Relaxed structures from a DFT study of these cases:
- an In vacancy with added 2 H near the interface of amorphous HfO2 on amorphous In3GaZn2O8
- an In vacancy near the interface of amorphous HfO2 on amorphous In3GaZn2O8

They can include metastable forms and reference structures, such as a clean host or a free molecule. Learned potentials proposed many of the starting structures, and made any amorphous part.

A periodic cell (Ga10H2Hf40In29O160Zn20, charge +1), relaxed in r2SCAN:
261
Lattice="11 0 0 0 11 0 0 0 26.6804" pbc="T T T"
O 4.341 5.739 0.324
In 1.719 9.249 0.251
O 5.047 0.011 0.519
Ga 0.844 4.067 0.746
O 3.465 8.258 0.726
In 9.639 1.824 0.949
O 10.521 5.389 0.928
Zn 5.029 1.872 1.069
O 0.397 7.788 1.133
O 7.006 5.307 1.415
Zn 6.911 7.398 1.412
O 7.425 9.633 1.463
O 8.859 7.329 1.61
In 9.608 9.382 1.797
O 0.563 2.604 1.916
In 4.851 9.498 1.949
O 0.695 10.215 1.9
In 1.875 0.953 1.987
O 1.934 5.02 2.014
In 3.649 6.494 2.102
Zn 7.216 0.438 2.168
In 8.872 5.246 2.337
O 3.552 2.164 2.415
Zn 5.895 4.1 2.368
Ga 0.722 6.436 2.394
O 9.23 0.4 2.478
O 6.403 2.265 2.509
O 5.381 7.6 2.748
O 9.123 3.188 2.798
O 3.125 10.408 2.96
Zn 3.013 3.79 3.331
O 2.107 7.321 3.286
O 4.599 4.99 3.431
O 5.809 10.717 3.495
O 10.514 5.886 3.679
In 1.521 9.23 3.674
Zn 4.278 0.872 3.793
O 10.27 9.098 3.915
Zn 7.697 2.409 3.981
In 10.965 3.422 3.988
O 7.891 5.589 4.247
O 0.703 1.316 4.259
In 9.972 0.162 4.503
In 5.808 6.518 4.597
In 9.252 7.357 4.672
O 1.849 3.861 4.865
O 7.293 8.061 4.853
O 8.034 0.692 4.968
In 6.686 9.934 5.243
O 3.55 1.403 5.455
O 3.877 6.816 5.612
O 7.034 3.052 5.734
O 9.769 3.679 5.682
O 1.832 9.136 5.744
Ga 8.046 4.631 5.876
In 1.591 1.357 6.208
O 4.76 9.695 6.21
In 2.612 5.23 6.26
O 6.283 5.46 6.34
Ga 3.424 8.424 6.313
O 10.734 0.138 6.523
O 9.847 7.976 6.568
Ga 4.25 0.381 6.826
Zn 5.455 3.534 6.917
Zn 0.268 9.226 6.895
In 7.627 1.393 6.999
O 7.437 10.319 7.163
O 0.962 5.653 7.407
O 5.543 1.498 7.463
O 8.753 5.362 7.486
O 3.772 4.155 7.569
In 10.535 4.081 7.653
O 2.707 0.192 7.772
O 0.899 2.419 7.932
Ga 9.111 7.112 7.971
Zn 6.335 6.114 8.088
O 9.056 2.295 8.174
O 3.148 7.957 8.172
In 10.474 0.666 8.568
H 3.918 7.513 8.625
O 6.323 4.034 8.811
O 7.501 7.634 8.77
O 0.549 9.754 8.796
Zn 1.425 6.57 9.108
In 7.096 9.767 9.096
O 10.377 7.059 9.334
In 2.626 9.734 9.336
Zn 5.303 1.267 9.441
Zn 2.079 2.976 9.354
O 5.167 6.531 9.585
O 7.163 0.903 9.716
In 8.046 3.464 9.736
In 4.401 4.566 9.658
O 9.142 10.046 9.726
O 4.746 10.261 9.734
O 10.073 4.279 9.807
O 3.928 2.449 9.947
O 2.329 5.048 9.925
Ga 10.563 8.82 10.225
O 10.575 1.214 10.549
O 1.493 8.034 10.549
Ga 9.722 5.953 10.822
In 6.809 7.027 10.918
O 7.939 5.252 11.128
In 8.628 0.617 11.207
O 6.564 9.173 11.22
O 2.475 10.892 11.178
O 1.672 2.823 11.328
O 9.016 7.665 11.356
Ga 5.004 10.221 11.64
O 8.493 2.694 11.693
In 10.619 3.079 11.683
H 7.212 9.618 11.903
Zn 0.744 0.398 11.984
In 3.633 2.085 12.034
O 4.106 4.224 12.003
In 2.065 4.882 12.012
O 10.891 9.613 12.019
O 3.116 9.861 12.042
O 10.881 5.269 12.14
O 5.42 0.961 12.254
O 5.54 6.836 12.589
In 1.491 8.266 12.686
O 7.938 10.516 12.815
Zn 8.06 4.231 12.906
In 9.259 8.747 13.137
O 10.738 1.504 13.202
Ga 5.039 5.218 13.226
O 2.328 6.452 13.394
O 2.629 1.114 13.591
O 5.189 9.841 13.614
O 6.379 4.063 13.725
O 1.23 3.907 13.887
O 10.803 7.518 13.852
Zn 5.923 8.05 14.043
Hf 6.342 0.42 14.216
O 7.799 7.932 14.263
Zn 3.316 10.398 14.308
O 9.281 4.604 14.353
Hf 0.1 5.62 14.38
Hf 1.203 2.08 14.709
O 2.279 8.742 14.67
Zn 9.848 0.714 14.832
O 4.361 5.321 14.967
O 5.197 1.926 15.061
O 8.085 0.431 15.284
Hf 3.132 6.975 15.378
O 0.544 10.939 15.357
Zn 8.353 6.753 15.595
O 10.454 2.436 15.718
Hf 5.841 3.908 15.721
O 4.898 7.985 15.685
O 1.541 5.83 15.937
O 2.475 2.428 16.229
O 10.047 5.968 16.232
O 5.876 10.771 16.158
O 7.513 2.79 16.31
O 7.012 5.435 16.337
O 3.128 10.744 16.276
Hf 9.257 3.904 16.4
Hf 1.398 9.724 16.672
Hf 4.349 1.234 16.84
O 7.625 7.918 17.096
Hf 5.808 8.937 17.21
Hf 7.788 0.917 17.274
O 4.721 3.406 17.312
O 2.505 7.847 17.302
O 10.801 8.296 17.372
O 0.114 4.119 17.616
O 9.485 10.686 17.603
Hf 0.649 6.433 17.698
Hf 1.989 3.336 17.923
O 8.621 4.649 18.198
O 5.96 1.285 18.294
O 9.199 2.058 18.267
Hf 7.086 6.029 18.331
Hf 9.039 8.817 18.329
O 5.294 7.388 18.426
O 4.495 9.914 18.521
O 7.236 10.046 18.509
O 1.295 10.67 18.459
O 3.364 1.912 18.665
O 2.189 5.178 18.75
O 0.88 2.127 19.114
Hf 10.47 0.559 19.218
O 5.979 4.833 19.339
Hf 5.246 3.015 19.426
Hf 10.027 3.667 19.434
Hf 3.599 8.152 19.368
O 10.671 5.868 19.516
O 8.35 7.185 19.491
O 1.471 7.712 19.733
O 10.004 9.504 19.984
Hf 5.913 10.718 20.032
Hf 2.503 0.673 20.069
O 6.816 2.433 20.506
O 4.514 1.038 20.714
O 9.819 1.93 20.707
O 8.701 4.498 20.731
Hf 1.518 5.773 20.658
O 3.614 6.599 20.672
O 2.717 9.704 20.724
O 5.093 9.053 20.907
O 0.64 0.181 20.991
O 0.477 3.982 21.036
O 4.286 3.693 21.129
Hf 9.289 6.343 21.143
Hf 0.703 9.075 21.187
O 7.34 10.67 21.387
O 2.299 1.921 21.702
O 0.096 6.978 21.891
Hf 7.482 3.473 21.996
Hf 0.317 2.132 22.073
O 8.028 7.614 22.092
Hf 4.397 5.489 22.209
O 6.41 5.198 22.383
O 2.256 5.625 22.546
Hf 4.147 2.145 22.637
Hf 3.908 9.13 22.578
Hf 8.205 9.528 22.662
O 1.96 8.558 22.813
O 10.22 9.406 22.788
O 4.199 0.027 23.109
O 8.855 5.364 23.091
O 6.187 2.352 23.262
O 8.893 2.602 23.278
O 4.803 7.367 23.276
O 4.037 4.046 23.618
O 0.611 0.662 23.722
O 0.438 3.239 23.809
Hf 7.256 6.585 23.798
Hf 1.347 6.864 23.825
O 7.271 8.645 24.263
O 8.611 10.912 24.267
Hf 9.733 4.19 24.533
O 3.215 1.831 24.553
Hf 7.521 1.702 24.684
Hf 10.51 10.243 24.685
O 6.132 0.183 24.933
O 10.927 5.901 24.909
O 3.731 9.194 24.857
O 5.752 5.786 24.993
O 2.799 6.296 25.054
O 0.583 8.494 25.238
Hf 4.123 0.113 25.253
Hf 1.179 1.888 25.263
O 8.059 3.499 25.501
O 8.392 6.274 25.507
Hf 3.866 4.31 25.588
Hf 4.48 7.377 25.582
Hf 7.289 9.872 26.062
O 10.841 0.563 26.196
O 10.608 3.123 26.199
O 9.294 9.136 26.218
O 2.18 3.5 26.287
Zn 6.782 4.701 26.284
O 5.303 3.156 26.365
Hf 10.03 7.105 26.353
O 2.381 0.309 26.509
O 6.032 8.29 26.553
O 7.92 0.956 26.666

A periodic cell (Ga10H2Hf40In29O160Zn20, charge +1), relaxed in r2SCAN:
261
Lattice="11 0 0 0 11 0 0 0 26.6804" pbc="T T T"
In 1.709 9.232 0.237
O 4.339 5.741 0.331
O 5.057 0.008 0.488
Ga 0.817 4.075 0.743
O 3.457 8.254 0.719
O 10.491 5.391 0.932
In 9.619 1.818 0.961
Zn 5.082 1.862 1.067
O 0.387 7.786 1.139
O 6.996 5.287 1.431
Zn 6.884 7.364 1.401
O 7.377 9.664 1.483
O 8.828 7.335 1.583
In 9.568 9.389 1.788
O 0.655 10.24 1.846
In 1.894 0.955 1.871
O 0.573 2.596 1.919
In 4.868 9.498 1.923
O 1.926 5.061 1.967
In 3.635 6.513 2.108
Zn 7.201 0.423 2.294
O 3.565 2.151 2.385
Zn 5.891 4.098 2.419
In 8.864 5.256 2.358
Ga 0.706 6.446 2.413
O 9.202 0.4 2.5
O 6.408 2.262 2.533
O 9.121 3.191 2.788
O 5.376 7.605 2.757
O 3.107 10.416 2.855
Zn 2.994 3.792 3.228
O 2.085 7.349 3.305
O 4.58 5.005 3.446
O 5.745 10.696 3.545
In 1.478 9.277 3.595
O 10.482 5.915 3.685
Zn 4.194 0.848 3.799
O 10.223 9.073 3.879
Zn 7.717 2.442 4.007
In 10.95 3.348 4.005
O 0.59 1.266 4.31
O 7.862 5.6 4.269
In 9.89 0.081 4.556
In 5.779 6.542 4.622
O 1.837 3.9 4.734
In 9.245 7.362 4.711
O 7.281 8.068 4.922
O 7.97 0.693 4.975
In 6.596 9.921 5.298
O 3.455 1.296 5.48
O 3.821 6.853 5.599
O 1.837 9.477 5.63
O 6.988 3.078 5.743
O 9.698 3.624 5.658
Ga 8.019 4.644 5.897
In 1.507 1.031 6.199
In 2.613 5.184 6.16
Ga 3.273 8.447 6.291
O 6.263 5.497 6.38
O 4.699 9.655 6.355
O 9.96 7.903 6.598
O 10.643 10.947 6.583
Ga 4.211 0.374 6.882
In 7.576 1.41 6.997
Zn 5.439 3.57 6.956
Zn 0.445 9.082 7.041
O 7.391 10.333 7.179
O 0.9 5.461 7.262
O 5.502 1.514 7.454
O 8.758 5.319 7.521
In 10.51 3.938 7.629
O 3.723 4.163 7.566
O 0.825 2.245 7.875
O 2.433 8.084 7.901
O 2.719 0.314 7.97
Ga 9.158 7.062 7.982
Zn 6.289 6.196 8.104
O 9.015 2.284 8.184
In 10.358 0.58 8.572
O 6.262 3.972 8.838
Zn 1.437 6.542 8.758
O 7.566 7.639 8.774
O 0.505 9.74 8.99
In 6.973 9.745 9.085
Zn 2.187 2.366 9.188
In 2.673 9.643 9.337
Zn 5.338 1.326 9.44
O 10.495 7.085 9.357
In 4.309 4.613 9.631
O 7.139 0.91 9.699
In 8.031 3.532 9.728
O 5.27 6.485 9.676
O 9.007 10.084 9.716
O 4.78 10.23 9.742
O 10.083 4.279 9.79
O 3.943 2.452 9.943
O 2.454 5.532 10.058
Ga 10.311 8.852 10.22
O 10.515 1.181 10.542
H 2.592 7.2 10.592
O 2.071 8.027 10.726
Ga 9.781 5.945 10.809
In 6.825 7.012 10.971
In 8.54 0.67 11.214
O 1.692 2.86 11.16
O 8.001 5.282 11.155
O 2.492 10.919 11.182
O 9.055 7.696 11.325
O 6.573 9.157 11.258
In 10.652 3.057 11.624
O 8.508 2.731 11.686
Ga 5.025 10.229 11.663
Zn 0.702 0.339 11.902
O 10.964 9.501 11.937
H 7.235 9.592 11.917
In 3.637 2.092 12.032
O 4.085 4.205 12.016
In 2.056 4.877 11.987
O 10.898 5.278 12.144
O 3.155 9.982 12.128
O 5.457 0.972 12.255
O 5.517 6.833 12.62
In 1.55 8.298 12.788
O 7.997 10.509 12.831
Zn 8.091 4.245 12.922
O 10.794 1.474 13.168
Ga 5.034 5.202 13.226
In 9.291 8.746 13.154
O 2.298 6.429 13.451
O 2.69 1.172 13.622
O 5.224 9.849 13.641
O 6.395 4.067 13.719
O 1.238 3.89 13.848
O 10.828 7.541 13.888
Zn 5.935 8.044 14.063
Hf 6.361 0.433 14.233
O 7.816 7.862 14.203
Zn 3.352 10.439 14.33
O 9.309 4.618 14.363
Hf 0.14 5.623 14.386
Hf 1.222 2.078 14.702
O 2.333 8.755 14.713
Zn 9.867 0.715 14.81
O 4.373 5.308 14.978
O 5.215 1.932 15.069
O 8.107 0.428 15.287
O 0.558 10.92 15.337
Hf 3.155 6.952 15.406
Zn 8.373 6.748 15.593
O 10.461 2.433 15.698
Hf 5.861 3.91 15.721
O 4.916 7.978 15.703
O 1.564 5.803 15.963
O 2.479 2.443 16.234
O 10.072 5.975 16.236
O 5.894 10.782 16.17
O 7.533 2.79 16.303
O 7.024 5.442 16.335
O 3.138 10.764 16.289
Hf 9.276 3.906 16.399
Hf 1.412 9.726 16.68
Hf 4.362 1.251 16.852
O 7.639 7.931 17.079
Hf 5.819 8.945 17.222
Hf 7.8 0.92 17.277
O 4.744 3.41 17.313
O 2.515 7.843 17.313
O 10.816 8.305 17.373
O 0.113 4.112 17.62
O 9.494 10.691 17.602
Hf 0.655 6.438 17.709
Hf 1.989 3.342 17.929
O 8.627 4.653 18.193
O 5.971 1.292 18.302
O 9.208 2.062 18.266
Hf 7.092 6.034 18.329
Hf 9.049 8.822 18.327
O 5.307 7.397 18.436
O 4.501 9.92 18.527
O 7.246 10.05 18.516
O 1.303 10.677 18.459
O 3.372 1.924 18.669
O 2.192 5.181 18.759
O 0.887 2.127 19.121
Hf 10.476 0.563 19.221
O 5.986 4.842 19.34
Hf 5.253 3.025 19.432
Hf 10.024 3.673 19.438
Hf 3.605 8.158 19.378
O 10.672 5.875 19.515
O 8.353 7.194 19.486
O 1.473 7.718 19.738
O 10.011 9.509 19.981
Hf 5.917 10.727 20.038
Hf 2.506 0.682 20.072
O 6.823 2.444 20.506
O 4.517 1.048 20.715
O 9.819 1.934 20.705
O 8.696 4.51 20.725
Hf 1.516 5.78 20.665
O 3.614 6.607 20.68
O 2.718 9.71 20.728
O 5.096 9.06 20.912
O 0.642 0.186 20.992
O 0.472 3.99 21.037
O 4.288 3.704 21.133
Hf 9.286 6.352 21.146
Hf 0.702 9.082 21.193
O 7.342 10.68 21.391
O 2.296 1.932 21.699
O 0.092 6.983 21.893
Hf 7.481 3.487 21.999
Hf 0.312 2.139 22.072
O 8.021 7.621 22.091
Hf 4.394 5.497 22.22
O 6.406 5.209 22.387
Hf 4.144 2.159 22.638
O 2.251 5.63 22.552
Hf 3.905 9.133 22.581
Hf 8.198 9.533 22.669
O 1.957 8.561 22.818
O 10.214 9.409 22.789
O 4.186 0.035 23.1
O 8.852 5.372 23.084
O 6.181 2.363 23.253
O 8.892 2.613 23.274
O 4.802 7.369 23.279
O 4.031 4.057 23.626
O 0.598 0.67 23.712
O 0.428 3.252 23.808
Hf 7.25 6.594 23.802
Hf 1.337 6.867 23.831
O 7.263 8.653 24.271
O 8.61 10.922 24.257
O 3.205 1.843 24.546
Hf 9.717 4.206 24.54
Hf 7.52 1.708 24.674
Hf 10.498 10.255 24.687
O 6.128 0.191 24.907
O 10.923 5.904 24.92
O 3.735 9.198 24.851
O 5.751 5.793 25
O 2.791 6.303 25.06
Hf 4.12 0.121 25.234
Hf 1.162 1.905 25.248
O 0.563 8.498 25.235
O 8.04 3.51 25.489
O 8.39 6.269 25.498
Hf 3.853 4.311 25.6
Hf 4.477 7.377 25.582
Hf 7.265 9.899 26.076
O 10.832 0.584 26.188
O 10.591 3.13 26.203
O 9.273 9.154 26.227
O 2.168 3.493 26.297
Zn 6.762 4.691 26.297
O 5.294 3.153 26.358
Hf 10.012 7.109 26.364
O 2.371 0.295 26.472
O 7.918 0.964 26.643
O 6.022 8.295 26.565

A periodic cell (Ga10H2Hf40In29O160Zn20, charge -1), relaxed in r2SCAN:
261
Lattice="11 0 0 0 11 0 0 0 26.6804" pbc="T T T"
O 4.341 5.748 0.32
In 1.713 9.259 0.265
O 5.058 0.012 0.51
Ga 0.826 4.085 0.746
O 3.464 8.268 0.717
O 10.493 5.394 0.908
In 9.614 1.836 0.957
Zn 5.054 1.874 1.094
O 0.39 7.788 1.122
O 7 5.297 1.42
Zn 6.889 7.384 1.417
O 7.403 9.663 1.476
O 8.837 7.342 1.573
In 9.597 9.389 1.792
O 0.572 2.613 1.916
O 0.684 10.218 1.899
In 1.866 0.957 2.002
O 1.931 5.061 1.969
In 4.849 9.511 1.957
In 3.644 6.509 2.1
Zn 7.206 0.413 2.299
In 8.874 5.259 2.342
O 3.563 2.153 2.433
Ga 0.718 6.457 2.405
O 9.22 0.407 2.482
O 6.43 2.276 2.5
Zn 5.924 4.117 2.455
O 5.372 7.61 2.747
O 9.134 3.193 2.772
O 3.11 10.406 2.934
Zn 3.018 3.802 3.295
O 2.101 7.349 3.279
O 4.589 5.021 3.445
O 5.763 10.709 3.542
O 10.488 5.93 3.662
In 1.51 9.25 3.706
Zn 4.214 0.841 3.864
O 10.238 9.081 3.879
Zn 7.737 2.427 3.979
In 10.981 3.37 4.006
O 7.869 5.611 4.229
O 0.683 1.262 4.268
In 9.928 0.118 4.523
In 5.736 6.577 4.66
In 9.212 7.369 4.673
O 1.836 3.97 4.766
O 7.983 0.676 4.947
O 7.253 8.091 4.865
In 6.613 9.939 5.333
O 3.477 1.339 5.515
O 3.805 6.92 5.639
O 7.022 3.072 5.687
O 9.761 3.647 5.651
Ga 8.056 4.635 5.848
O 1.816 9.309 5.756
In 2.567 5.279 6.227
In 1.519 1.115 6.262
O 6.281 5.479 6.338
O 4.717 9.72 6.312
O 10.619 0.038 6.519
O 9.856 7.955 6.546
Ga 3.333 8.476 6.511
Ga 4.225 0.404 6.947
Zn 5.459 3.559 6.88
In 7.606 1.415 6.976
Zn 0.296 9.166 6.996
O 7.43 10.344 7.221
O 8.755 5.322 7.446
O 0.933 5.567 7.416
O 5.548 1.554 7.454
O 3.79 4.214 7.464
In 10.551 3.981 7.695
O 2.697 0.255 7.926
O 0.827 2.243 7.938
Ga 9.12 7.062 7.936
O 9.042 2.322 8.104
Zn 6.438 6 8.148
O 2.882 8.046 8.234
In 10.305 0.58 8.584
O 6.28 4.095 8.845
O 7.505 7.565 8.756
O 0.475 9.769 8.844
Zn 1.484 6.701 9.002
In 7.002 9.707 9.131
O 10.365 7 9.27
Zn 2.128 1.831 9.361
Zn 5.377 1.256 9.484
In 4.208 4.454 9.548
H 4.508 7.091 9.579
In 2.636 9.609 9.65
O 4.916 10.319 9.625
O 7.253 1.182 9.744
O 5.231 6.457 9.726
O 9.035 10.039 9.748
In 7.97 3.345 9.784
O 9.982 4.236 9.808
O 3.961 2.412 9.888
O 2.547 5.525 10.084
Ga 10.501 8.798 10.258
O 10.416 1.22 10.539
O 1.252 8.025 10.619
O 2.327 0.369 10.765
Ga 9.771 5.923 10.772
In 6.992 7.133 10.995
O 1.652 2.924 11.227
O 7.933 5.31 11.157
O 6.622 9.122 11.201
In 8.531 0.567 11.283
O 9.151 7.679 11.336
In 10.61 3.054 11.622
Ga 5.037 10.038 11.609
O 3.539 8.948 11.731
O 8.477 2.72 11.801
Zn 0.759 0.383 11.856
In 3.531 1.92 11.938
In 2.042 4.885 11.964
O 4.052 4.093 12.05
O 10.867 9.68 12.079
O 5.386 0.837 12.234
O 10.86 5.251 12.15
H 4.518 7.41 12.193
O 5.275 6.888 12.59
In 1.572 8.32 12.666
Zn 8.087 4.287 12.916
In 9.238 8.791 13.124
O 8.092 10.681 13.067
O 10.81 1.506 13.17
Ga 4.888 5.137 13.245
O 2.308 6.448 13.443
O 2.627 0.997 13.603
O 5.231 9.844 13.736
O 6.398 4.264 13.761
O 1.246 3.916 13.91
O 10.806 7.557 13.869
O 7.771 7.664 14.022
Zn 5.959 8.093 14.117
Hf 6.374 0.425 14.195
Zn 3.388 10.361 14.347
O 9.277 4.664 14.395
Hf 0.125 5.659 14.356
Zn 9.793 0.727 14.697
Hf 1.198 2.073 14.665
O 2.272 8.771 14.725
O 4.324 5.321 15.006
O 5.248 1.977 15.06
O 8.083 0.474 15.4
Hf 3.118 6.979 15.397
O 0.479 10.95 15.4
Zn 8.358 6.727 15.549
O 10.455 2.444 15.686
Hf 5.861 3.942 15.735
O 4.901 7.976 15.725
O 1.548 5.836 15.967
O 2.482 2.425 16.217
O 5.864 10.804 16.191
O 10.067 6.004 16.251
O 3.131 10.767 16.31
O 7.527 2.858 16.35
Hf 9.305 3.92 16.391
O 6.971 5.505 16.365
Hf 1.387 9.761 16.647
Hf 4.356 1.273 16.815
O 7.654 7.988 17.027
Hf 5.817 8.978 17.222
Hf 7.792 0.964 17.313
O 4.707 3.448 17.32
O 2.521 7.84 17.348
O 10.815 8.326 17.386
O 0.125 4.131 17.622
Hf 0.647 6.456 17.698
O 9.479 10.716 17.655
Hf 2.004 3.35 17.9
O 8.636 4.68 18.196
O 5.945 1.316 18.307
O 9.231 2.094 18.279
Hf 7.088 6.05 18.333
Hf 9.047 8.842 18.322
O 5.324 7.422 18.453
O 7.231 10.061 18.538
O 1.3 10.691 18.476
O 4.494 9.924 18.556
O 3.369 1.935 18.666
O 2.192 5.183 18.767
O 0.897 2.153 19.123
Hf 10.487 0.581 19.228
O 5.992 4.848 19.344
Hf 3.588 8.165 19.346
Hf 5.238 3.036 19.423
Hf 10.034 3.693 19.432
O 10.674 5.885 19.525
O 8.356 7.217 19.481
O 1.464 7.727 19.755
O 10.01 9.512 19.999
Hf 5.916 10.74 20.049
Hf 2.507 0.689 20.06
O 6.817 2.455 20.503
O 4.514 1.065 20.722
O 9.826 1.952 20.718
O 8.698 4.523 20.729
Hf 1.519 5.787 20.659
O 3.619 6.623 20.676
O 2.727 9.715 20.727
O 5.122 9.088 20.947
O 0.65 0.199 21.004
O 4.285 3.717 21.132
O 0.472 4.006 21.053
Hf 9.29 6.365 21.138
Hf 0.704 9.094 21.19
O 7.354 10.712 21.399
O 2.3 1.944 21.701
O 0.09 6.992 21.903
Hf 7.481 3.495 21.991
Hf 0.321 2.155 22.076
O 8.022 7.63 22.088
Hf 4.394 5.511 22.21
O 6.407 5.218 22.383
O 2.257 5.646 22.549
Hf 4.141 2.166 22.638
Hf 3.91 9.15 22.58
Hf 8.204 9.545 22.661
O 1.96 8.576 22.821
O 10.218 9.417 22.797
O 4.183 0.051 23.113
O 8.852 5.381 23.086
O 6.181 2.373 23.254
O 8.887 2.624 23.278
O 4.802 7.38 23.284
O 4.031 4.067 23.621
O 0.604 0.678 23.729
O 0.428 3.255 23.819
Hf 7.252 6.603 23.8
Hf 1.341 6.884 23.826
O 7.269 8.665 24.264
O 8.611 10.932 24.254
Hf 9.719 4.213 24.539
O 3.204 1.853 24.555
Hf 7.519 1.715 24.675
Hf 10.501 10.258 24.691
O 6.125 0.2 24.919
O 10.924 5.916 24.907
O 3.742 9.213 24.857
O 5.754 5.796 24.995
O 2.794 6.315 25.056
O 0.576 8.513 25.24
Hf 4.117 0.134 25.256
Hf 1.167 1.9 25.273
O 8.04 3.517 25.494
O 8.393 6.279 25.491
Hf 3.853 4.319 25.592
Hf 4.48 7.39 25.582
Hf 7.271 9.903 26.078
O 10.835 0.573 26.204
O 10.591 3.128 26.201
O 9.279 9.158 26.218
O 2.162 3.517 26.283
Zn 6.748 4.688 26.3
O 5.28 3.146 26.357
Hf 10.018 7.118 26.354
O 2.377 0.321 26.51
O 7.925 0.969 26.635
O 6.036 8.295 26.555
